Relaxed structures from a DFT study of these cases:
- the reaction Cu* + H(Me2amd)(g) → Cu(Me2amd)* + 0.5 H2(g) (Me2amd = N,N'-dimethylacetamidinate) at the added Cu atom (originally bonded to 3 Cu) on Cu(111) with an adatom
- the reaction Cu(Me2amd)* → Cu(Me2amd)(g) (Me2amd = N,N'-dimethylacetamidinate) at the added Cu atom (originally bonded to 3 Cu) on Cu(111) with an adatom
- the reaction Cu* + H(Me2amd)(g) → Cu(Me2amd)(g) + 0.5 H2(g) (Me2amd = N,N'-dimethylacetamidinate) at the added Cu atom (originally bonded to 3 Cu) on Cu(111) with an adatom
- the etch reaction Cu(s) + H(Me2amd)(g) → Cu(Me2amd)(g) + 0.5 H2(g) (Me2amd = N,N'-dimethylacetamidinate) of bulk Cu (Fm-3m)
- the added Cu atom (originally bonded to 3 Cu) carrying 1 Me2amd (Me2amd = N,N'-dimethylacetamidinate) on Cu(111) with an adatom

They can include metastable forms and reference structures, such as a clean host or a free molecule. Learned potentials proposed many of the starting structures, and made any amorphous part.

A slab (C4Cu76H9N2), relaxed in r2SCAN+rVV10 with the first 25 atoms held:
91
Lattice="12.5875 0 0 6.2938 10.9011 0 0 0 25" pbc="T T F"
Cu 1.259 0.727 6
Cu 3.776 0.727 6
Cu 6.294 0.727 6
Cu 8.811 0.727 6
Cu 11.329 0.727 6
Cu 2.518 2.907 6
Cu 5.035 2.907 6
Cu 7.553 2.907 6
Cu 10.07 2.907 6
Cu 12.588 2.907 6
Cu 3.776 5.087 6
Cu 6.294 5.087 6
Cu 8.811 5.087 6
Cu 11.329 5.087 6
Cu 13.846 5.087 6
Cu 5.035 7.267 6
Cu 7.553 7.267 6
Cu 10.07 7.267 6
Cu 12.588 7.267 6
Cu 15.105 7.267 6
Cu 6.294 9.448 6
Cu 8.811 9.448 6
Cu 11.329 9.448 6
Cu 13.846 9.448 6
Cu 16.364 9.448 6
Cu 2.504 1.459 8.02
Cu 5.026 1.452 8.027
Cu 7.554 1.456 8.036
Cu 10.071 1.451 8.039
Cu 12.579 1.455 8.029
Cu 3.764 3.637 8.021
Cu 6.282 3.624 8.003
Cu 8.828 3.63 8.015
Cu 13.835 3.64 8.029
Cu 7.542 5.821 8.034
Cu 10.084 5.802 8.01
Cu 12.591 5.814 8.036
Cu 15.113 5.816 8.029
Cu 8.798 8.026 8.031
Cu 11.329 7.988 8.032
Cu 13.851 7.993 8.031
Cu 16.374 7.991 8.033
Cu 10.069 10.182 8.024
Cu 12.588 10.173 8.031
Cu 15.106 10.172 8.032
Cu 17.624 10.165 8.033
Cu 11.311 3.643 8.063
Cu 5.068 5.83 8.082
Cu 6.32 7.977 8.127
Cu 7.542 10.148 8.076
Cu 8.886 6.6 9.945
Cu 2.529 0.034 10.036
Cu 5.006 4.322 10.04
Cu 7.523 4.267 9.971
Cu 10.109 8.751 10.043
Cu 5.04 0.004 10.065
Cu 10.062 0.002 10.071
Cu 12.56 0.026 10.053
Cu 3.761 2.181 10.062
Cu 6.275 2.152 10.061
Cu 8.81 2.171 10.084
Cu 11.311 2.197 10.078
Cu 13.83 2.191 10.058
Cu 12.569 4.367 10.076
Cu 15.09 4.361 10.061
Cu 11.342 6.542 10.08
Cu 13.849 6.538 10.069
Cu 16.355 6.539 10.065
Cu 12.598 8.721 10.068
Cu 15.102 8.718 10.07
Cu 17.594 8.731 10.069
Cu 13.847 10.895 10.067
Cu 10.005 4.395 10.194
Cu 6.316 6.496 10.266
Cu 7.562 8.73 10.256
Cu 8.269 5.442 11.831
N 7.483 8.632 12.249
N 6.623 6.479 12.347
H 8.658 10.354 12.293
H 5.623 4.653 12.503
C 6.914 7.677 12.943
C 7.966 9.819 12.95
C 5.699 5.587 13.065
H 4.692 6.014 13.123
H 7.153 10.511 13.193
H 8.517 9.57 13.86
H 6.04 5.339 14.075
C 6.543 7.855 14.389
H 5.475 7.669 14.516
H 6.756 8.854 14.752
H 7.069 7.133 15.018

A slab (C4Cu76H9N2), relaxed in r2SCAN+rVV10 with the first 25 atoms held:
91
Lattice="12.5875 0 0 6.2938 10.9011 0 0 0 25" pbc="T T F"
Cu 1.259 0.727 6
Cu 3.776 0.727 6
Cu 6.294 0.727 6
Cu 8.811 0.727 6
Cu 11.329 0.727 6
Cu 2.518 2.907 6
Cu 5.035 2.907 6
Cu 7.553 2.907 6
Cu 10.07 2.907 6
Cu 12.588 2.907 6
Cu 3.776 5.087 6
Cu 6.294 5.087 6
Cu 8.811 5.087 6
Cu 11.329 5.087 6
Cu 13.846 5.087 6
Cu 5.035 7.267 6
Cu 7.553 7.267 6
Cu 10.07 7.267 6
Cu 12.588 7.267 6
Cu 15.105 7.267 6
Cu 6.294 9.448 6
Cu 8.811 9.448 6
Cu 11.329 9.448 6
Cu 13.846 9.448 6
Cu 16.364 9.448 6
Cu 12.585 1.449 8.03
Cu 2.518 1.451 8.03
Cu 5.038 1.451 8.031
Cu 3.774 3.633 8.031
Cu 6.287 3.63 8.021
Cu 11.335 3.628 8.023
Cu 13.851 3.631 8.027
Cu 5.042 5.815 8.043
Cu 7.551 5.815 8.012
Cu 10.066 5.817 8.017
Cu 12.585 5.813 8.037
Cu 15.105 5.815 8.033
Cu 6.296 7.989 8.042
Cu 8.81 7.992 8.027
Cu 11.326 7.993 8.032
Cu 13.845 7.994 8.03
Cu 16.366 7.994 8.028
Cu 7.551 10.173 8.03
Cu 10.07 10.174 8.029
Cu 12.587 10.177 8.027
Cu 15.106 10.18 8.031
Cu 17.622 10.178 8.031
Cu 7.576 1.473 8.092
Cu 10.048 1.473 8.086
Cu 8.808 3.61 8.066
Cu 7.492 4.373 10.024
Cu 10.136 4.362 10.007
Cu 13.829 10.88 10.045
Cu 1.266 2.176 10.068
Cu 3.769 2.176 10.069
Cu 6.263 2.184 10.063
Cu 11.362 2.172 10.062
Cu 2.518 4.362 10.068
Cu 5.012 4.36 10.07
Cu 12.615 4.36 10.062
Cu 3.777 6.542 10.068
Cu 6.304 6.538 10.106
Cu 11.326 6.547 10.075
Cu 13.846 6.541 10.071
Cu 8.794 6.556 10.06
Cu 5.037 8.717 10.068
Cu 7.552 8.728 10.069
Cu 10.067 8.723 10.062
Cu 12.582 8.715 10.065
Cu 15.107 8.71 10.055
Cu 6.298 10.896 10.067
Cu 8.811 10.899 10.065
Cu 11.322 10.898 10.064
Cu 16.375 10.885 10.051
Cu 8.81 2.217 10.374
Cu 8.842 4.971 11.848
H 7.608 0.375 12.326
N 8.992 1.936 12.336
H 15.554 10.724 12.624
C 8.548 0.637 12.829
N 9.904 3.954 13.019
C 9.786 2.639 13.149
H 11.943 4.348 13.484
H 10.861 5.734 13.509
C 10.933 4.675 13.758
H 8.336 0.65 13.902
H 10.642 0.875 14.058
C 10.565 1.943 14.238
H 11.573 2.354 14.294
H 10.814 4.576 14.841
H 10.097 2.099 15.214

A slab (C4Cu76H9N2), relaxed in r2SCAN+rVV10 with the first 25 atoms held:
91
Lattice="12.5875 0 0 6.2938 10.9011 0 0 0 25" pbc="T T F"
Cu 1.259 0.727 6
Cu 3.776 0.727 6
Cu 6.294 0.727 6
Cu 8.811 0.727 6
Cu 11.329 0.727 6
Cu 2.518 2.907 6
Cu 5.035 2.907 6
Cu 7.553 2.907 6
Cu 10.07 2.907 6
Cu 12.588 2.907 6
Cu 3.776 5.087 6
Cu 6.294 5.087 6
Cu 8.811 5.087 6
Cu 11.329 5.087 6
Cu 13.846 5.087 6
Cu 5.035 7.267 6
Cu 7.553 7.267 6
Cu 10.07 7.267 6
Cu 12.588 7.267 6
Cu 15.105 7.267 6
Cu 6.294 9.448 6
Cu 8.811 9.448 6
Cu 11.329 9.448 6
Cu 13.846 9.448 6
Cu 16.364 9.448 6
Cu 2.511 1.451 8.031
Cu 5.042 1.452 8.035
Cu 3.772 3.63 8.033
Cu 6.281 3.625 8.01
Cu 11.335 3.614 8.043
Cu 13.851 3.627 8.027
Cu 5.043 5.811 8.044
Cu 7.551 5.817 8.007
Cu 10.068 5.827 8.006
Cu 12.584 5.811 8.031
Cu 15.104 5.811 8.033
Cu 6.299 7.986 8.041
Cu 8.813 7.997 8.031
Cu 11.329 8.003 8.029
Cu 13.841 7.992 8.028
Cu 16.363 7.99 8.027
Cu 7.553 10.175 8.026
Cu 10.072 10.179 8.033
Cu 12.591 10.184 8.029
Cu 15.097 10.176 8.02
Cu 17.626 10.172 8.022
Cu 7.59 1.48 8.104
Cu 10.06 1.473 8.097
Cu 12.562 1.46 8.072
Cu 8.812 3.617 8.052
Cu 7.472 4.363 9.998
Cu 10.125 4.41 9.98
Cu 16.361 10.831 10.007
Cu 5.036 -0.001 10.07
Cu 7.549 -0.001 10.062
Cu 1.259 2.174 10.079
Cu 3.772 2.171 10.066
Cu 6.29 2.177 10.083
Cu 5.009 4.35 10.07
Cu 2.514 4.354 10.071
Cu 12.616 4.362 10.052
Cu 3.775 6.533 10.068
Cu 6.304 6.526 10.11
Cu 13.846 6.537 10.069
Cu 8.791 6.554 10.066
Cu 11.338 6.565 10.057
Cu 5.043 8.693 10.061
Cu 7.555 8.722 10.07
Cu 10.07 8.726 10.065
Cu 12.588 8.728 10.067
Cu 15.096 8.697 10.054
Cu 6.303 10.876 10.058
Cu 8.811 10.898 10.068
Cu 11.329 2.157 10.196
Cu 8.841 2.254 10.375
Cu 8.774 4.891 11.834
N 10.052 2.073 12.078
H 9.274 0.127 12.193
H 10.992 0.191 12.597
C 10.042 0.731 12.688
C 10.644 3.012 12.866
N 10.226 4.258 12.871
H 12.008 5.387 13.123
H 12.171 1.628 13.52
H 10.503 6.239 13.456
H 12.635 3.327 13.557
C 11.009 5.279 13.561
H 9.767 0.779 13.747
C 11.813 2.63 13.734
H 11.114 5.061 14.627
H 11.556 2.697 14.795

A slab (C4Cu76H9N2), relaxed in r2SCAN+rVV10 with the first 25 atoms held:
91
Lattice="12.5875 0 0 6.2938 10.9011 0 0 0 25" pbc="T T F"
Cu 1.259 0.727 6
Cu 3.776 0.727 6
Cu 6.294 0.727 6
Cu 8.811 0.727 6
Cu 11.329 0.727 6
Cu 2.518 2.907 6
Cu 5.035 2.907 6
Cu 7.553 2.907 6
Cu 10.07 2.907 6
Cu 12.588 2.907 6
Cu 3.776 5.087 6
Cu 6.294 5.087 6
Cu 8.811 5.087 6
Cu 11.329 5.087 6
Cu 13.846 5.087 6
Cu 5.035 7.267 6
Cu 7.553 7.267 6
Cu 10.07 7.267 6
Cu 12.588 7.267 6
Cu 15.105 7.267 6
Cu 6.294 9.448 6
Cu 8.811 9.448 6
Cu 11.329 9.448 6
Cu 13.846 9.448 6
Cu 16.364 9.448 6
Cu 2.517 1.454 8.033
Cu 5.033 1.453 8.033
Cu 7.554 1.457 8.04
Cu 10.068 1.456 8.041
Cu 12.588 1.452 8.032
Cu 3.775 3.635 8.035
Cu 6.294 3.634 8.029
Cu 8.808 3.632 8.024
Cu 11.329 3.633 8.031
Cu 13.848 3.634 8.032
Cu 5.042 5.814 8.045
Cu 7.553 5.813 8.032
Cu 10.07 5.817 8.025
Cu 12.585 5.814 8.041
Cu 15.106 5.815 8.036
Cu 6.297 7.988 8.044
Cu 8.811 7.994 8.027
Cu 11.326 7.991 8.04
Cu 13.846 7.994 8.034
Cu 16.365 7.993 8.035
Cu 7.551 10.175 8.035
Cu 10.07 10.177 8.033
Cu 12.588 10.174 8.034
Cu 15.105 10.174 8.034
Cu 17.622 10.173 8.036
Cu 10.084 4.35 10.042
Cu 2.518 0.004 10.07
Cu 5.036 0 10.07
Cu 10.07 0 10.072
Cu 12.585 0.001 10.07
Cu 1.259 2.18 10.07
Cu 3.773 2.179 10.069
Cu 6.284 2.171 10.065
Cu 8.81 2.186 10.084
Cu 11.336 2.175 10.066
Cu 7.529 4.342 10.067
Cu 5.027 4.357 10.071
Cu 12.594 4.357 10.067
Cu 15.103 4.362 10.071
Cu 3.78 6.54 10.072
Cu 6.31 6.531 10.104
Cu 11.322 6.537 10.086
Cu 13.845 6.54 10.072
Cu 8.812 6.576 10.063
Cu 5.037 8.718 10.071
Cu 7.55 8.731 10.07
Cu 10.073 8.735 10.063
Cu 12.589 8.721 10.068
Cu 15.106 8.72 10.067
Cu 13.847 10.9 10.068
Cu 8.788 5.116 11.922
H 9.862 1.786 13.002
H 12.066 6.321 12.994
H 8.101 1.934 13.059
H 10.863 7.612 13.089
N 9.072 3.741 13.329
N 10.046 5.728 13.333
C 9.029 2.31 13.495
C 11.145 6.643 13.504
C 10.114 4.461 13.742
H 11.999 3.491 13.782
C 11.271 3.889 14.497
H 9.035 2.023 14.554
H 11.387 6.796 14.563
H 10.959 3.068 15.14
H 11.773 4.647 15.095

A slab (C4Cu76H9N2), relaxed in r2SCAN+rVV10 with the first 25 atoms held:
91
Lattice="12.5875 0 0 6.2938 10.9011 0 0 0 25" pbc="T T F"
Cu 1.259 0.727 6
Cu 3.776 0.727 6
Cu 6.294 0.727 6
Cu 8.811 0.727 6
Cu 11.329 0.727 6
Cu 2.518 2.907 6
Cu 5.035 2.907 6
Cu 7.553 2.907 6
Cu 10.07 2.907 6
Cu 12.588 2.907 6
Cu 3.776 5.087 6
Cu 6.294 5.087 6
Cu 8.811 5.087 6
Cu 11.329 5.087 6
Cu 13.846 5.087 6
Cu 5.035 7.267 6
Cu 7.553 7.267 6
Cu 10.07 7.267 6
Cu 12.588 7.267 6
Cu 15.105 7.267 6
Cu 6.294 9.448 6
Cu 8.811 9.448 6
Cu 11.329 9.448 6
Cu 13.846 9.448 6
Cu 16.364 9.448 6
Cu 5.026 1.449 8.024
Cu 2.507 1.457 8.029
Cu 12.576 1.457 8.032
Cu 3.772 3.637 8.036
Cu 6.274 3.618 7.993
Cu 13.84 3.635 8.03
Cu 7.555 5.813 8.002
Cu 12.592 5.814 8.028
Cu 15.113 5.816 8.033
Cu 8.814 8.014 7.999
Cu 11.326 7.998 8.021
Cu 13.849 7.995 8.03
Cu 16.372 7.991 8.032
Cu 7.547 10.175 8.035
Cu 10.066 10.184 8.025
Cu 12.585 10.179 8.023
Cu 15.108 10.174 8.027
Cu 17.626 10.169 8.029
Cu 7.576 1.475 8.078
Cu 10.051 1.464 8.076
Cu 8.833 3.621 8.083
Cu 11.303 3.647 8.083
Cu 5.058 5.816 8.062
Cu 10.071 5.788 8.054
Cu 6.304 7.973 8.062
Cu 7.455 4.315 9.946
Cu 6.244 2.163 10.047
Cu 8.818 6.633 9.975
Cu 11.353 6.573 10.038
Cu 13.835 10.869 10.039
Cu 16.377 10.87 10.049
Cu 2.513 0.008 10.065
Cu 12.585 0.001 10.067
Cu 3.757 2.177 10.067
Cu 11.345 2.175 10.067
Cu 13.839 2.185 10.068
Cu 5.007 4.353 10.088
Cu 12.595 4.373 10.064
Cu 15.096 4.364 10.068
Cu 3.793 6.538 10.072
Cu 13.859 6.543 10.065
Cu 5.049 8.703 10.073
Cu 7.555 8.74 10.087
Cu 10.08 8.748 10.053
Cu 12.592 8.723 10.064
Cu 15.115 8.708 10.062
Cu 11.322 10.9 10.061
Cu 6.353 6.509 10.212
Cu 8.8 2.177 10.253
Cu 10.051 4.403 10.261
Cu 8.135 5.426 11.837
N 8.905 2.254 12.246
H 7.676 0.572 12.311
N 9.78 4.399 12.353
H 10.77 6.23 12.516
C 8.424 1.064 12.941
C 9.499 3.195 12.938
H 9.225 0.338 13.118
H 11.719 4.868 13.107
C 10.708 5.288 13.068
H 7.934 1.303 13.888
H 10.379 5.52 14.085
C 9.914 2.989 14.369
H 10.982 3.192 14.468
H 9.73 1.978 14.713
H 9.396 3.686 15.031

A molecule (C4CuH9N2), relaxed in r2SCAN+rVV10:
16
C4CuH9N2
Cu -0.415 -0.332 2.509
N 0.363 0.856 1.133
C 1.048 2.079 0.798
C -0.03 -0.022 0.216
C 0.201 0.15 -1.257
N -0.662 -1.089 0.699
C -1.139 -2.137 -0.166
H 1.25 2.628 1.716
H 2.014 1.908 0.305
H 0.454 2.739 0.151
H 0.732 -0.717 -1.656
H -0.755 0.204 -1.781
H 0.773 1.046 -1.481
H -0.328 -2.655 -0.698
H -1.658 -2.882 0.434
H -1.849 -1.777 -0.923
